Relaxed structures from a DFT study of the coincidence interface of RuAl(110) with O-terminated α-quartz SiO2(0001)

They can include metastable forms and reference structures, such as a clean host or a free molecule. Learned potentials proposed many of the starting structures, and made any amorphous part.

A periodic cell (Al66O72Ru66Si30), relaxed in r2SCAN with the first 38 atoms held:
234
Lattice="0 8.4365 0 -14.9137 0 0 -0.3775 -0.368 24.6038" pbc="T T T"
Al -4.689 1.64 0.502
Al -13.912 1.722 0.52
Al -1.873 5.886 0.463
Ru -6.066 3.832 0.637
Ru -9.561 3.852 0.622
Ru -9.001 8.011 0.68
Ru -3.209 8.042 0.732
Ru -12.373 8.08 0.706
Al -10.609 1.458 0.767
Al -7.821 2.024 0.84
Ru -0.317 3.858 0.834
Al -7.751 5.696 0.763
Al -13.645 5.825 0.805
Al -10.768 6.13 0.751
Ru -6.354 8.152 0.797
Al -1.751 1.697 0.934
Ru -3.259 3.818 0.921
Al -4.853 6.115 0.885
Ru -0.338 7.955 0.926
Ru -12.238 3.708 1.01
Si -12.149 1.539 22.803
Si -7.109 1.477 22.765
Si -4.589 5.694 22.776
Si -9.641 5.776 22.78
Si -2.191 1.655 22.927
Si -14.53 5.958 22.867
O -5.841 2.028 23.618
O -3.254 6.054 23.634
O -10.845 1.828 23.725
O -13.243 0.809 23.759
O -10.687 5 23.762
O -13.221 6.102 23.803
O -8.434 6.205 23.795
O -8.007 0.706 23.91
O -0.905 1.721 23.938
O -5.65 5.105 23.854
O -3.344 1.264 24.042
O -0.665 5.483 24.064
Ru -6.235 1.724 2.731
Ru -12.242 1.814 2.684
Ru -3.236 5.917 2.735
Ru -9.254 1.732 2.806
Ru -0.241 1.709 2.826
Ru -3.325 1.761 2.813
Al -7.76 3.846 2.786
Ru -12.213 5.935 2.803
Ru -9.24 5.962 2.76
Ru -6.293 5.969 2.803
Ru -0.331 6.01 2.771
Al -10.736 8.057 2.777
Al -4.749 8.062 2.819
Al -1.735 3.826 2.919
Al -13.806 3.896 2.95
Al -10.634 3.876 2.936
Al -4.835 3.869 2.875
Al -13.654 8.068 2.884
Al -7.771 8.073 2.877
Al -1.844 8.107 2.905
Al -10.753 1.745 4.933
Al -7.726 1.72 4.919
Al -4.794 1.75 4.939
Al -1.778 1.732 4.939
Ru -3.274 3.84 4.945
Ru -6.285 3.857 4.927
Al -10.712 5.948 4.928
Al -4.736 5.949 4.884
Al -13.723 5.959 4.938
Al -7.783 5.974 4.917
Al -1.78 5.961 4.928
Ru -12.206 8.059 4.927
Ru -9.26 8.076 4.921
Ru -6.241 8.061 4.933
Ru -3.289 8.071 4.937
Al -13.681 1.736 4.958
Ru -12.219 3.848 4.97
Ru -9.211 3.831 4.966
Ru -0.293 3.84 5.005
Ru -0.276 8.068 4.952
Al -4.758 3.854 7.01
Ru -6.244 5.958 6.995
Ru -3.253 5.96 7.024
Al -10.727 8.061 7.018
Al -7.758 8.067 7.018
Al -4.733 8.074 7.035
Al -1.786 8.078 7.033
Ru -12.22 1.714 7.103
Ru -9.238 1.745 7.072
Ru -3.278 1.746 7.052
Ru -0.271 1.727 7.079
Ru -6.247 1.751 7.075
Al -13.682 3.847 7.089
Al -10.753 3.834 7.07
Al -7.723 3.845 7.067
Al -1.794 3.842 7.078
Ru -9.238 5.93 7.057
Ru -12.213 5.957 7.059
Ru -0.302 5.967 7.066
Al -13.705 8.055 7.069
Al -4.742 5.984 9.044
Al -1.8 1.762 9.132
Al -13.734 5.949 9.129
Al -7.681 5.968 9.089
Ru -9.295 8.032 9.126
Ru -6.199 8.089 9.095
Al -13.678 1.749 9.243
Al -10.744 1.737 9.213
Al -7.727 1.723 9.172
Al -4.725 1.738 9.229
Ru -9.191 3.832 9.185
Ru -6.218 3.841 9.191
Ru -0.285 3.841 9.161
Ru -3.32 3.858 9.153
Al -10.721 5.929 9.155
Al -1.783 5.956 9.203
Ru -12.235 8.045 9.215
Ru -3.214 8.078 9.166
Ru -0.284 8.078 9.209
Ru -12.199 3.862 9.259
Al -7.737 8.05 10.964
Al -1.822 3.959 11.099
Al -13.83 3.836 11.249
Al -4.687 8.157 11.224
Ru -9.222 1.681 11.309
Ru -0.376 1.756 11.335
Al -10.52 3.793 11.303
Al -4.786 3.795 11.343
Ru -7.698 3.946 11.255
Ru -12.244 5.906 11.332
Ru -9.144 5.943 11.33
Ru -6.085 6.015 11.251
Ru -3.392 5.976 11.299
Al -1.764 8.011 11.317
Al -10.85 8.078 11.295
Ru -6.239 1.706 11.415
Ru -0.235 5.96 11.409
Ru -13.721 8.062 11.356
Ru -3.137 1.779 11.459
Ru -12.233 1.809 11.562
Ru -6.801 8.227 13.139
Ru -12.217 3.73 13.211
Ru -10.715 5.758 13.172
Ru -9.079 7.894 13.168
Al -7.772 2.46 13.263
Al -1.911 5.701 13.321
Al -14.01 1.169 13.44
Al -1.441 2.643 13.403
Al -4.602 1.614 13.464
Al -7.048 5.609 13.492
Al -10.492 1.836 13.556
Al -13.509 6.471 13.665
O -2.217 4.083 14.297
O -4.935 0.146 14.432
O -7.341 4.097 14.402
O -13.586 4.76 14.483
O -14.439 8.085 14.479
O -10.411 0.336 14.559
O -14.872 2.441 14.639
O -9.105 2.502 14.629
O -4.506 2.819 14.713
O -12.008 6.721 14.701
O -1.786 6.741 14.699
O -6.641 6.691 14.87
Si -3.412 3.715 15.421
Si -14.017 3.577 15.518
Si -0.817 7.726 15.477
Si -8.394 3.627 15.567
Si -11.203 7.801 15.585
Si -5.821 7.893 15.601
O -1.662 0.571 16.016
O -9.434 4.724 16.101
O -4.105 5.017 16.056
O -6.869 0.518 16.249
O -12.246 0.282 16.407
O -12.829 2.829 16.376
O -2.642 2.931 16.605
O -14.92 4.365 16.606
O -10.154 7.143 16.638
O -7.553 3.019 16.79
O -15.052 7.029 16.769
O -4.913 7.356 16.82
Si -2.065 1.572 17.23
Si -12.256 1.616 17.31
Si -9.573 5.802 17.319
Si -7.067 1.607 17.417
Si -4.423 5.919 17.355
Si -14.618 5.676 17.507
O -10.752 1.892 17.867
O -13.054 5.793 17.893
O -8.113 5.998 17.978
O -0.744 1.931 18.076
O -3.163 0.966 18.25
O -5.678 1.84 18.197
O -3.055 6.121 18.183
O -5.581 5.274 18.299
O -8.24 1.115 18.404
O -10.581 5.26 18.466
O -13.191 1.322 18.593
O -0.544 5.515 18.865
Si -9.696 1.423 19.026
Si -4.496 1.242 19.119
Si -12.042 5.502 19.12
Si -7.003 5.492 19.055
Si -14.654 1.48 19.245
Si -2.069 5.632 19.353
O -10.132 0.036 19.732
O -4.937 -0.16 19.776
O -7.455 4.106 19.765
O -15.174 0.09 19.886
O -12.536 4.189 19.922
O -2.512 4.172 19.852
O -9.589 2.611 20.118
O -6.891 6.621 20.206
O -12.023 6.738 20.163
O -4.233 2.287 20.33
O -14.59 2.598 20.409
O -2.089 6.706 20.561
Si -8.515 3.558 20.873
Si -5.937 7.71 20.911
Si -11.058 7.82 20.885
Si -3.448 3.524 20.982
Si -13.548 3.647 21.063
Si -1.122 7.881 21.088
O -6.801 0.471 21.543
O -11.92 0.577 21.529
O -9.251 4.818 21.543
O -4.445 4.639 21.558
O -14.407 4.85 21.713
O -2.065 0.549 21.781
O -7.818 2.744 22.068
O -10.222 7.115 22.071
O -5.096 7.07 22.116
O -12.719 2.945 22.246
O -2.519 3.057 22.229
O -15.022 7.333 22.215

A periodic cell (Al66O72Ru66Si30), relaxed in r2SCAN with the first 38 atoms held:
234
Lattice="0 8.4365 0 -14.9137 0 0 -0.3775 -0.368 24.6038" pbc="T T T"
Al -4.689 1.64 0.502
Al -13.912 1.722 0.52
Al -1.873 5.886 0.463
Ru -6.066 3.832 0.637
Ru -9.561 3.852 0.622
Ru -9.001 8.011 0.68
Ru -3.209 8.042 0.732
Ru -12.373 8.08 0.706
Al -10.609 1.458 0.767
Al -7.821 2.024 0.84
Ru -0.317 3.858 0.834
Al -7.751 5.696 0.763
Al -13.645 5.825 0.805
Al -10.768 6.13 0.751
Ru -6.354 8.152 0.797
Al -1.751 1.697 0.934
Ru -3.259 3.818 0.921
Al -4.853 6.115 0.885
Ru -0.338 7.955 0.926
Ru -12.238 3.708 1.01
Si -12.149 1.539 22.803
Si -7.109 1.477 22.765
Si -4.589 5.694 22.776
Si -9.641 5.776 22.78
Si -2.191 1.655 22.927
Si -14.53 5.958 22.867
O -5.841 2.028 23.618
O -3.254 6.054 23.634
O -10.845 1.828 23.725
O -13.243 0.809 23.759
O -10.687 5 23.762
O -13.221 6.102 23.803
O -8.434 6.205 23.795
O -8.007 0.706 23.91
O -0.905 1.721 23.938
O -5.65 5.105 23.854
O -3.344 1.264 24.042
O -0.665 5.483 24.064
Ru -6.232 1.727 2.73
Ru -12.24 1.819 2.681
Ru -3.235 5.921 2.735
Ru -9.252 1.737 2.805
Ru -0.241 1.716 2.826
Ru -3.323 1.767 2.814
Al -7.754 3.849 2.785
Ru -12.21 5.939 2.799
Ru -9.237 5.968 2.759
Ru -6.292 5.974 2.802
Ru -0.331 6.015 2.77
Al -10.735 8.061 2.776
Al -4.743 8.065 2.825
Al -1.736 3.831 2.917
Al -13.806 3.901 2.945
Al -10.627 3.882 2.93
Al -4.834 3.874 2.875
Al -13.653 8.074 2.888
Al -7.768 8.078 2.877
Al -1.843 8.113 2.907
Al -7.72 1.728 4.919
Al -1.775 1.742 4.945
Al -10.748 1.754 4.927
Al -4.789 1.756 4.942
Ru -3.273 3.849 4.941
Ru -6.283 3.866 4.929
Al -13.719 5.969 4.928
Al -10.706 5.957 4.921
Al -7.778 5.986 4.917
Al -4.734 5.962 4.885
Al -1.781 5.97 4.926
Ru -12.202 8.069 4.931
Ru -9.259 8.087 4.92
Ru -6.24 8.071 4.934
Ru -3.277 8.082 4.947
Al -13.681 1.744 4.957
Ru -9.204 3.839 4.965
Ru -0.292 3.85 4.993
Ru -12.209 3.858 4.954
Ru -0.277 8.077 4.962
Al -4.758 3.868 7.006
Ru -12.206 5.97 7.039
Ru -6.242 5.973 6.995
Ru -3.249 5.968 7.032
Al -10.726 8.074 7.027
Al -7.752 8.081 7.012
Al -4.73 8.088 7.035
Ru -12.207 1.736 7.085
Ru -9.235 1.76 7.072
Ru -6.242 1.764 7.075
Ru -3.273 1.768 7.069
Ru -0.268 1.768 7.087
Al -13.648 3.859 7.055
Al -10.749 3.852 7.064
Al -7.715 3.859 7.075
Al -1.806 3.855 7.07
Ru -9.234 5.943 7.055
Ru -0.294 5.951 7.053
Al -13.709 8.074 7.074
Al -1.77 8.091 7.06
Al -4.748 6.003 9.037
Ru -0.277 3.851 9.129
Al -13.726 5.992 9.099
Al -7.675 5.978 9.091
Ru -9.268 8.051 9.122
Ru -6.203 8.105 9.094
Al -13.655 1.744 9.227
Al -10.744 1.758 9.217
Al -7.718 1.75 9.174
Al -4.725 1.758 9.225
Al -1.795 1.753 9.16
Ru -12.214 3.882 9.241
Ru -9.194 3.854 9.183
Ru -6.194 3.861 9.201
Ru -3.286 3.881 9.203
Al -10.723 5.949 9.156
Al -1.772 5.996 9.184
Ru -12.192 8.06 9.183
Ru -3.241 8.095 9.182
Ru -0.29 8.09 9.203
Al -7.736 8.074 10.969
Ru -1.706 3.965 11.237
Al -13.648 8.116 11.185
Al -4.717 8.168 11.236
Ru -9.212 1.712 11.309
Ru -0.314 1.711 11.332
Al -13.853 3.841 11.253
Al -10.553 3.822 11.288
Ru -7.699 3.954 11.254
Ru -12.32 5.936 11.336
Ru -9.137 5.954 11.323
Ru -6.085 6.03 11.251
Ru -3.378 6.007 11.251
Al -10.805 8.094 11.269
Al -1.801 8.06 11.325
Ru -6.222 1.743 11.424
Ru -3.168 1.798 11.437
Al -4.75 3.836 11.368
Ru -0.217 6.036 11.39
Ru -12.234 1.828 11.601
Ru -6.806 -0.195 13.139
Ru -10.745 5.784 13.138
Ru -12.218 3.721 13.231
Ru -9.087 7.89 13.175
Al -7.769 2.474 13.272
Al -1.51 2.69 13.342
Al -1.932 5.605 13.302
Al -14.049 1.249 13.477
Al -4.601 1.588 13.475
Al -7.15 5.625 13.474
Al -10.49 1.808 13.569
Al -13.506 6.384 13.705
O -4.941 0.113 14.429
O -7.366 4.101 14.401
O -2.252 4.061 14.374
O -14.426 8.08 14.401
O -13.597 4.724 14.523
O -10.408 0.315 14.581
O -9.11 2.49 14.638
O -1.759 6.71 14.633
O -14.897 2.439 14.664
O -4.531 2.781 14.736
O -12.016 6.703 14.718
O -6.677 6.688 14.853
Si -0.803 7.706 15.413
Si -3.444 3.67 15.469
Si -14.04 3.548 15.559
Si -8.402 3.616 15.577
Si -11.209 7.783 15.601
Si -5.84 7.87 15.595
O -1.663 0.525 15.993
O -9.442 4.705 16.123
O -4.142 4.969 16.102
O -6.875 0.511 16.24
O -12.256 0.265 16.417
O -12.841 2.808 16.403
O -2.677 2.873 16.645
O -14.932 4.339 16.65
O -15.005 7.004 16.685
O -10.165 7.126 16.659
O -7.544 3.01 16.789
O -4.941 7.327 16.817
Si -2.061 1.513 17.224
Si -12.253 1.595 17.326
Si -9.577 5.787 17.336
Si -7.056 1.596 17.414
Si -4.443 5.903 17.377
Si -14.612 5.682 17.499
O -10.742 1.87 17.865
O -13.051 5.792 17.896
O -0.725 1.875 18.048
O -8.117 5.989 17.991
O -5.656 1.819 18.181
O -3.069 6.129 18.189
O -3.144 0.9 18.26
O -5.587 5.27 18.34
O -8.226 1.109 18.408
O -10.581 5.247 18.485
O -13.174 1.305 18.619
O -0.55 5.582 18.854
Si -9.685 1.411 19.027
Si -4.479 1.222 19.113
Si -12.045 5.5 19.128
Si -7.015 5.489 19.077
Si -14.649 1.466 19.244
Si -2.073 5.65 19.353
O -10.119 0.025 19.737
O -4.94 -0.167 19.784
O -7.458 4.1 19.781
O -15.169 0.085 19.899
O -12.542 4.188 19.928
O -2.49 4.183 19.854
O -9.589 2.601 20.117
O -6.911 6.625 20.222
O -12.026 6.74 20.166
O -4.21 2.289 20.305
O -14.604 2.606 20.39
O -2.102 6.712 20.571
Si -8.525 3.551 20.881
Si -5.944 7.709 20.917
Si -11.056 7.819 20.887
Si -3.437 3.527 20.973
Si -13.56 3.644 21.06
Si -1.125 7.88 21.095
O -6.802 0.479 21.539
O -11.914 0.58 21.528
O -9.263 4.814 21.543
O -4.437 4.64 21.555
O -14.415 4.848 21.713
O -2.069 0.549 21.783
O -7.832 2.743 22.081
O -10.224 7.115 22.076
O -5.105 7.07 22.122
O -12.735 2.938 22.244
O -2.517 3.055 22.226
O -15.025 7.335 22.222

A periodic cell (Al66O72Ru66Si30), relaxed in r2SCAN with the first 38 atoms held:
234
Lattice="0 8.4365 0 -14.9137 0 0 -0.3775 -0.368 24.6038" pbc="T T T"
Al -4.689 1.64 0.502
Al -13.912 1.722 0.52
Al -1.873 5.886 0.463
Ru -6.066 3.832 0.637
Ru -9.561 3.852 0.622
Ru -9.001 8.011 0.68
Ru -3.209 8.042 0.732
Ru -12.373 8.08 0.706
Al -10.609 1.458 0.767
Al -7.821 2.024 0.84
Ru -0.317 3.858 0.834
Al -7.751 5.696 0.763
Al -13.645 5.825 0.805
Al -10.768 6.13 0.751
Ru -6.354 8.152 0.797
Al -1.751 1.697 0.934
Ru -3.259 3.818 0.921
Al -4.853 6.115 0.885
Ru -0.338 7.955 0.926
Ru -12.238 3.708 1.01
Si -12.149 1.539 22.803
Si -7.109 1.477 22.765
Si -4.589 5.694 22.776
Si -9.641 5.776 22.78
Si -2.191 1.655 22.927
Si -14.53 5.958 22.867
O -5.841 2.028 23.618
O -3.254 6.054 23.634
O -10.845 1.828 23.725
O -13.243 0.809 23.759
O -10.687 5 23.762
O -13.221 6.102 23.803
O -8.434 6.205 23.795
O -8.007 0.706 23.91
O -0.905 1.721 23.938
O -5.65 5.105 23.854
O -3.344 1.264 24.042
O -0.665 5.483 24.064
Ru -6.234 1.724 2.729
Ru -12.241 1.811 2.685
Ru -3.236 5.917 2.736
Ru -9.252 1.733 2.805
Ru -0.24 1.711 2.824
Ru -3.325 1.761 2.813
Al -7.755 3.847 2.789
Ru -12.211 5.936 2.802
Ru -9.238 5.961 2.76
Ru -6.291 5.971 2.804
Ru -0.332 6.009 2.771
Al -10.731 8.057 2.776
Al -4.746 8.061 2.823
Al -1.734 3.826 2.916
Al -13.8 3.895 2.945
Al -10.639 3.876 2.927
Al -4.833 3.871 2.875
Al -13.656 8.068 2.882
Al -7.769 8.073 2.88
Al -1.845 8.107 2.909
Al -10.755 1.743 4.925
Al -7.722 1.722 4.917
Al -4.794 1.746 4.939
Al -1.773 1.732 4.935
Ru -3.269 3.84 4.938
Ru -6.278 3.858 4.925
Al -10.709 5.95 4.923
Al -13.721 5.961 4.928
Al -7.776 5.97 4.923
Al -4.735 5.95 4.899
Al -1.787 5.962 4.927
Ru -12.205 8.06 4.923
Ru -9.258 8.076 4.924
Ru -6.239 8.059 4.939
Ru -3.285 8.071 4.949
Al -13.68 1.734 4.956
Ru -12.216 3.85 4.969
Ru -9.221 3.829 4.951
Ru -0.286 3.842 4.995
Ru -0.275 8.067 4.957
Al -7.765 3.841 7.022
Al -4.733 3.854 6.999
Ru -12.21 5.941 7.044
Ru -6.242 5.94 7.029
Ru -0.296 5.955 7.041
Al -10.753 8.057 7.019
Al -7.735 8.066 7.017
Al -4.741 8.07 7.043
Ru -12.215 1.731 7.095
Ru -9.246 1.729 7.06
Ru -3.268 1.746 7.052
Ru -0.267 1.735 7.07
Ru -6.244 1.768 7.082
Al -13.682 3.843 7.091
Al -10.731 3.832 7.08
Al -1.784 3.839 7.058
Ru -9.24 5.941 7.054
Ru -3.246 5.959 7.05
Al -13.693 8.055 7.067
Al -1.77 8.075 7.051
Al -7.75 1.714 9.148
Al -1.785 1.746 9.143
Ru -0.291 3.84 9.147
Al -13.737 5.956 9.109
Al -7.698 5.981 9.096
Al -4.737 6.003 9.085
Ru -9.291 8.04 9.095
Ru -6.201 8.099 9.135
Al -10.737 1.745 9.228
Al -4.705 1.714 9.197
Ru -9.148 3.84 9.204
Ru -6.212 3.843 9.16
Ru -12.198 3.858 9.24
Ru -3.331 3.852 9.188
Al -10.717 5.923 9.163
Al -1.758 5.965 9.209
Ru -12.204 8.042 9.197
Ru -3.217 8.073 9.177
Ru -0.289 8.072 9.173
Al -13.676 1.736 9.251
Al -7.822 8.015 10.955
Al -1.782 3.942 11.12
Al -13.811 3.804 11.246
Al -13.703 8.088 11.189
Al -4.628 8.105 11.247
Ru -9.176 1.695 11.326
Al -10.545 3.785 11.282
Ru -7.542 3.903 11.272
Ru -4.904 3.852 11.271
Ru -12.287 5.911 11.325
Ru -9.133 5.891 11.327
Ru -3.355 5.933 11.291
Ru -6.139 6.065 11.29
Al -1.753 8.004 11.302
Al -10.792 8.065 11.272
Ru -6.221 1.665 11.383
Ru -0.38 1.735 11.378
Ru -3.205 1.804 11.435
Ru -0.194 5.962 11.447
Ru -12.227 1.786 11.596
Ru -6.876 -0.042 13.101
Ru -12.209 3.717 13.247
Ru -10.731 5.712 13.159
Ru -9.115 7.843 13.2
Al -7.81 2.457 13.313
Al -1.843 5.703 13.333
Al -1.454 2.605 13.418
Al -14.019 1.251 13.483
Al -4.594 1.606 13.47
Al -7.31 5.696 13.514
Al -10.512 1.791 13.565
Al -13.537 6.339 13.694
O -2.219 4.07 14.285
O -5.021 0.12 14.385
O -7.453 4.108 14.384
O -14.431 8.103 14.419
O -10.436 0.286 14.566
O -13.56 4.695 14.555
O -14.888 2.434 14.71
O -9.162 2.467 14.677
O -4.491 2.78 14.74
O -12.044 6.692 14.702
O -1.768 6.73 14.722
O -6.748 6.692 14.895
Si -3.403 3.706 15.424
Si -0.786 7.743 15.45
Si -14.036 3.55 15.6
Si -8.454 3.61 15.59
Si -11.24 7.764 15.594
Si -5.881 7.87 15.585
O -1.653 0.571 16
O -9.492 4.691 16.15
O -4.105 5.003 16.052
O -6.885 0.521 16.259
O -12.27 0.267 16.412
O -12.848 2.809 16.448
O -2.616 2.934 16.606
O -14.936 4.378 16.655
O -14.991 7.054 16.732
O -10.199 7.118 16.661
O -7.559 3.021 16.785
O -4.926 7.346 16.777
Si -2.05 1.566 17.223
Si -12.258 1.58 17.344
Si -9.599 5.79 17.348
Si -4.438 5.919 17.338
Si -7.066 1.614 17.421
Si -14.613 5.711 17.519
O -10.748 1.859 17.879
O -13.051 5.803 17.914
O -8.13 5.999 17.981
O -0.719 1.908 18.063
O -3.154 0.964 18.241
O -5.667 1.851 18.185
O -3.078 6.133 18.179
O -5.597 5.279 18.283
O -8.225 1.124 18.426
O -10.583 5.256 18.516
O -13.179 1.279 18.635
O -0.559 5.591 18.867
Si -9.688 1.41 19.04
Si -4.489 1.246 19.109
Si -12.051 5.501 19.147
Si -7.013 5.494 19.05
Si -14.654 1.46 19.255
Si -2.089 5.654 19.349
O -10.121 0.02 19.743
O -4.939 -0.152 19.768
O -7.461 4.107 19.763
O -2.504 4.183 19.844
O -15.197 0.078 19.889
O -12.554 4.181 19.93
O -9.595 2.604 20.128
O -6.891 6.624 20.2
O -12.036 6.736 20.192
O -4.219 2.291 20.319
O -14.602 2.587 20.413
O -2.125 6.71 20.573
Si -8.518 3.557 20.874
Si -5.935 7.713 20.905
Si -11.058 7.818 20.895
Si -3.438 3.528 20.976
Si -13.563 3.638 21.07
Si -1.141 7.873 21.094
O -6.798 0.472 21.543
O -11.916 0.583 21.527
O -9.254 4.819 21.542
O -4.438 4.637 21.559
O -14.419 4.844 21.717
O -2.076 0.544 21.787
O -7.817 2.745 22.069
O -10.222 7.119 22.082
O -5.095 7.068 22.109
O -2.51 3.056 22.222
O -15.031 7.329 22.213
O -12.73 2.943 22.253

A periodic cell (Al66O72Ru66Si30), relaxed in r2SCAN with the first 38 atoms held:
234
Lattice="0 8.4365 0 -14.9137 0 0 -0.3775 -0.368 24.6038" pbc="T T T"
Al -4.689 1.64 0.502
Al -13.912 1.722 0.52
Al -1.873 5.886 0.463
Ru -6.066 3.832 0.637
Ru -9.561 3.852 0.622
Ru -9.001 8.011 0.68
Ru -3.209 8.042 0.732
Ru -12.373 8.08 0.706
Al -10.609 1.458 0.767
Al -7.821 2.024 0.84
Ru -0.317 3.858 0.834
Al -7.751 5.696 0.763
Al -13.645 5.825 0.805
Al -10.768 6.13 0.751
Ru -6.354 8.152 0.797
Al -1.751 1.697 0.934
Ru -3.259 3.818 0.921
Al -4.853 6.115 0.885
Ru -0.338 7.955 0.926
Ru -12.238 3.708 1.01
Si -12.149 1.539 22.803
Si -7.109 1.477 22.765
Si -4.589 5.694 22.776
Si -9.641 5.776 22.78
Si -2.191 1.655 22.927
Si -14.53 5.958 22.867
O -5.841 2.028 23.618
O -3.254 6.054 23.634
O -10.845 1.828 23.725
O -13.243 0.809 23.759
O -10.687 5 23.762
O -13.221 6.102 23.803
O -8.434 6.205 23.795
O -8.007 0.706 23.91
O -0.905 1.721 23.938
O -5.65 5.105 23.854
O -3.344 1.264 24.042
O -0.665 5.483 24.064
Ru -6.234 1.725 2.73
Ru -12.24 1.817 2.683
Ru -3.238 5.921 2.737
Ru -9.254 1.734 2.805
Ru -0.242 1.714 2.822
Ru -3.327 1.765 2.812
Al -7.755 3.848 2.79
Ru -12.211 5.937 2.799
Ru -9.237 5.965 2.76
Ru -6.292 5.972 2.804
Ru -0.335 6.012 2.768
Al -10.735 8.058 2.775
Al -4.747 8.063 2.821
Al -1.74 3.83 2.921
Al -13.808 3.899 2.945
Al -10.629 3.88 2.93
Al -4.834 3.873 2.878
Al -13.649 8.072 2.877
Al -7.771 8.076 2.877
Al -1.848 8.111 2.904
Al -7.725 1.727 4.918
Al -1.78 1.739 4.936
Al -10.752 1.753 4.928
Al -4.792 1.754 4.942
Ru -6.281 3.862 4.935
Al -13.721 5.965 4.923
Al -10.711 5.954 4.921
Al -7.778 5.979 4.922
Al -4.733 5.955 4.897
Al -1.794 5.968 4.929
Ru -12.205 8.068 4.928
Ru -9.263 8.083 4.92
Ru -6.244 8.065 4.928
Ru -3.288 8.078 4.935
Ru -0.27 8.074 4.94
Al -13.683 1.745 4.95
Ru -9.21 3.837 4.963
Ru -3.276 3.844 4.956
Ru -0.295 3.849 4.999
Ru -12.217 3.856 4.956
Al -4.752 3.864 7.029
Ru -12.216 5.966 7.038
Ru -6.241 5.971 7.013
Ru -0.297 5.958 7.034
Al -10.736 8.073 7.033
Al -7.761 8.074 7.006
Al -4.749 8.077 7.025
Al -1.745 8.086 6.999
Ru -12.221 1.737 7.084
Ru -6.245 1.749 7.077
Ru -3.276 1.733 7.071
Ru -9.242 1.755 7.07
Ru -0.274 1.76 7.064
Al -10.757 3.848 7.058
Al -13.67 3.857 7.074
Al -7.723 3.853 7.066
Al -1.811 3.854 7.081
Ru -9.245 5.942 7.052
Ru -3.254 5.991 7.06
Al -13.715 8.072 7.068
Al -1.773 1.795 9.149
Ru -0.257 3.861 9.134
Al -13.749 5.993 9.104
Al -7.7 5.984 9.081
Al -4.759 5.963 9.098
Ru -9.265 8.055 9.122
Ru -6.177 8.103 9.126
Al -13.683 1.747 9.24
Al -10.762 1.749 9.208
Al -7.73 1.744 9.165
Al -4.743 1.783 9.23
Ru -9.209 3.848 9.178
Ru -12.209 3.882 9.237
Ru -6.237 3.856 9.195
Ru -3.299 3.87 9.191
Al -10.729 5.959 9.152
Al -1.754 5.962 9.197
Ru -12.218 8.061 9.184
Ru -3.231 8.104 9.164
Ru -0.345 8.092 9.171
Al -7.74 8.13 10.989
Al -1.724 3.956 11.101
Ru -6.208 6.063 11.241
Al -13.706 8.107 11.175
Ru -4.554 8.072 11.24
Ru -9.244 1.714 11.301
Al -13.821 3.839 11.26
Al -10.57 3.836 11.281
Ru -7.743 3.949 11.251
Al -4.828 3.888 11.344
Ru -12.302 5.939 11.319
Ru -9.147 5.978 11.332
Ru -3.321 5.992 11.306
Al -10.822 8.096 11.262
Ru -6.229 1.745 11.399
Ru -0.353 1.742 11.378
Ru -3.186 1.822 11.439
Ru -0.214 6 11.446
Al -1.767 8.061 11.359
Ru -12.242 1.816 11.596
Ru -10.756 5.796 13.138
Al -7.757 2.434 13.244
Ru -12.186 3.701 13.242
Ru -9.07 7.915 13.159
Ru -6.755 8.164 13.164
Al -1.864 5.686 13.347
Al -4.648 1.585 13.432
Al -1.437 2.617 13.406
Al -14.013 1.248 13.487
Al -7.128 5.581 13.481
Al -10.492 1.805 13.576
Al -13.536 6.339 13.696
O -2.195 4.057 14.307
O -4.964 0.136 14.446
O -7.341 4.069 14.403
O -14.42 8.092 14.419
O -10.411 0.311 14.58
O -9.077 2.452 14.625
O -13.538 4.693 14.552
O -14.872 2.428 14.712
O -4.475 2.778 14.691
O -12.033 6.709 14.696
O -1.761 6.723 14.729
O -6.637 6.648 14.855
Si -3.4 3.681 15.418
Si -0.774 7.73 15.454
Si -14.014 3.544 15.596
Si -8.383 3.582 15.57
Si -11.21 7.769 15.589
Si -5.836 7.853 15.611
O -1.632 0.56 16.008
O -9.432 4.662 16.119
O -4.103 4.979 16.053
O -6.896 0.461 16.267
O -12.24 0.248 16.435
O -12.826 2.798 16.441
O -2.636 2.904 16.612
O -10.158 7.089 16.626
O -14.916 4.366 16.655
O -14.971 7.041 16.732
O -7.53 2.978 16.785
O -4.913 7.318 16.816
Si -2.037 1.552 17.229
Si -12.238 1.575 17.347
Si -9.565 5.761 17.319
Si -7.051 1.571 17.424
Si -4.415 5.884 17.351
Si -14.59 5.698 17.517
O -10.728 1.858 17.88
O -13.025 5.787 17.901
O -8.099 5.973 17.963
O -0.707 1.913 18.063
O -5.643 1.801 18.168
O -3.046 6.101 18.172
O -3.125 0.938 18.258
O -5.569 5.245 18.303
O -8.21 1.107 18.44
O -10.559 5.239 18.487
O -13.164 1.283 18.635
O -0.528 5.583 18.871
Si -9.674 1.409 19.046
Si -4.465 1.231 19.114
Si -12.022 5.492 19.132
Si -6.993 5.482 19.051
Si -14.64 1.467 19.254
Si -2.058 5.644 19.353
O -4.91 -0.157 19.794
O -10.11 0.024 19.752
O -7.447 4.104 19.774
O -15.18 0.088 19.895
O -12.526 4.181 19.931
O -2.473 4.179 19.86
O -9.584 2.607 20.126
O -6.88 6.63 20.184
O -12.011 6.731 20.17
O -4.215 2.305 20.301
O -14.588 2.599 20.405
O -2.108 6.715 20.563
Si -8.513 3.56 20.878
Si -5.932 7.714 20.909
Si -11.054 7.818 20.894
Si -3.431 3.532 20.975
Si -13.547 3.646 21.066
Si -1.131 7.88 21.093
O -6.8 0.476 21.537
O -11.919 0.579 21.527
O -9.25 4.824 21.539
O -4.432 4.646 21.551
O -14.407 4.851 21.711
O -2.073 0.549 21.782
O -7.821 2.748 22.078
O -10.226 7.119 22.087
O -5.109 7.067 22.122
O -2.517 3.056 22.228
O -15.03 7.331 22.217
O -12.725 2.944 22.253
